Relaxed crystal structures

ZnCoS2 (Pna21), relaxed in r2SCAN+rVV10:
{"group": "Pna2_1", "cell": {"a": 6.47, "b": 7.488, "c": 6.166}, "sites": [["Zn", "4a", 0.0838, 0.1249, 0], ["Co", "4a", 0.0821, 0.6246, -0.0019], ["S", "4a", 0.0873, 0.1292, 0.3776], ["S", "4a", 0.0801, 0.6211, 0.3675]]}

ZnMn4S5 (R3m), relaxed in r2SCAN+rVV10:
{"group": "R3m", "cell": {"a": 3.869, "c": 47.91}, "sites": [["Zn", "3a", 0, 0, 0], ["Mn", "3a", 0, 0, 0.1334], ["Mn", "3a", 0, 0, 0.3995], ["Mn", "3a", 0, 0, 0.6009], ["Mn", "3a", 0, 0, 0.8671], ["S", "3a", 0, 0, 0.0486], ["S", "3a", 0, 0, 0.1832], ["S", "3a", 0, 0, 0.4494], ["S", "3a", 0, 0, 0.6511], ["S", "3a", 0, 0, 0.9169]]}

ZnCo4S5 (R3m), relaxed in r2SCAN+rVV10:
{"group": "R3m", "cell": {"a": 3.702, "c": 45.739}, "sites": [["Zn", "3a", 0, 0, 0], ["Co", "3a", 0, 0, 0.1337], ["Co", "3a", 0, 0, 0.4007], ["Co", "3a", 0, 0, 0.5982], ["Co", "3a", 0, 0, 0.866], ["S", "3a", 0, 0, 0.0508], ["S", "3a", 0, 0, 0.1831], ["S", "3a", 0, 0, 0.4505], ["S", "3a", 0, 0, 0.6483], ["S", "3a", 0, 0, 0.9154]]}

ZnCo4S5 (Cmc21), relaxed in r2SCAN+rVV10:
{"group": "Cmc2_1", "cell": {"a": 3.724, "b": 31.934, "c": 6.126}, "sites": [["Zn", "4a", 0, 0.4661, 0], ["Co", "4a", 0, 0.0695, -0.0047], ["Co", "4a", 0, 0.2665, -0.004], ["Co", "4a", 0, 0.6684, -0.0036], ["Co", "4a", 0, 0.8647, -0.0016], ["S", "4a", 0, 0.4651, 0.3781], ["S", "4a", 0, 0.0687, 0.3697], ["S", "4a", 0, 0.2657, 0.3682], ["S", "4a", 0, 0.6675, 0.3682], ["S", "4a", 0, 0.8641, 0.3695]]}

ZnMn4S5 (P3m1), relaxed in r2SCAN+rVV10:
{"group": "P3m1", "cell": {"a": 3.868, "c": 31.992}, "sites": [["Zn", "1b", "1/3", "2/3", 0], ["Zn", "1c", "2/3", "1/3", 0.096], ["Mn", "1b", "1/3", "2/3", 0.1951], ["Mn", "1c", "2/3", "1/3", 0.296], ["Mn", "1b", "1/3", "2/3", 0.3969], ["Mn", "1c", "2/3", "1/3", 0.4977], ["Mn", "1b", "1/3", "2/3", 0.5986], ["Mn", "1c", "2/3", "1/3", 0.6995], ["Mn", "1b", "1/3", "2/3", 0.8004], ["Mn", "1c", "2/3", "1/3", 0.9012], ["S", "1b", "1/3", "2/3", 0.0729], ["S", "1c", "2/3", "1/3", 0.1689], ["S", "1b", "1/3", "2/3", 0.2699], ["S", "1c", "2/3", "1/3", 0.3707], ["S", "1b", "1/3", "2/3", 0.4716], ["S", "1c", "2/3", "1/3", 0.5725], ["S", "1b", "1/3", "2/3", 0.6734], ["S", "1c", "2/3", "1/3", 0.7742], ["S", "1b", "1/3", "2/3", 0.8751], ["S", "1c", "2/3", "1/3", 0.9765]]}

ZnMn4S5 (R3m), relaxed in r2SCAN+rVV10:
{"group": "R3m", "cell": {"a": 3.871, "c": 95.576}, "sites": [["Zn", "3a", 0, 0, 0], ["Zn", "3a", 0, 0, 0.6988], ["Mn", "3a", 0, 0, 0.0652], ["Mn", "3a", 0, 0, 0.4322], ["Mn", "3a", 0, 0, 0.7991], ["Mn", "3a", 0, 0, 0.166], ["Mn", "3a", 0, 0, 0.5329], ["Mn", "3a", 0, 0, 0.8998], ["Mn", "3a", 0, 0, 0.2667], ["Mn", "3a", 0, 0, 0.6337], ["S", "3a", 0, 0, 0.0244], ["S", "3a", 0, 0, 0.7232], ["S", "3a", 0, 0, 0.0902], ["S", "3a", 0, 0, 0.4572], ["S", "3a", 0, 0, 0.8241], ["S", "3a", 0, 0, 0.191], ["S", "3a", 0, 0, 0.5579], ["S", "3a", 0, 0, 0.9248], ["S", "3a", 0, 0, 0.2917], ["S", "3a", 0, 0, 0.6588]]}

ZnCo2S4 (Pmn21), relaxed in r2SCAN+rVV10:
{"group": "Pmn2_1", "cell": {"a": 7.116, "b": 6.261, "c": 5.991}, "sites": [["Co", "4b", 0.2496, 0.3352, 0], ["Zn", "2a", 0, 0.8337, 0.9986], ["S", "4b", 0.2345, 0.3411, 0.3624], ["S", "2a", 0, 0.1785, 0.8661], ["S", "2a", 0, 0.8324, 0.3857]]}
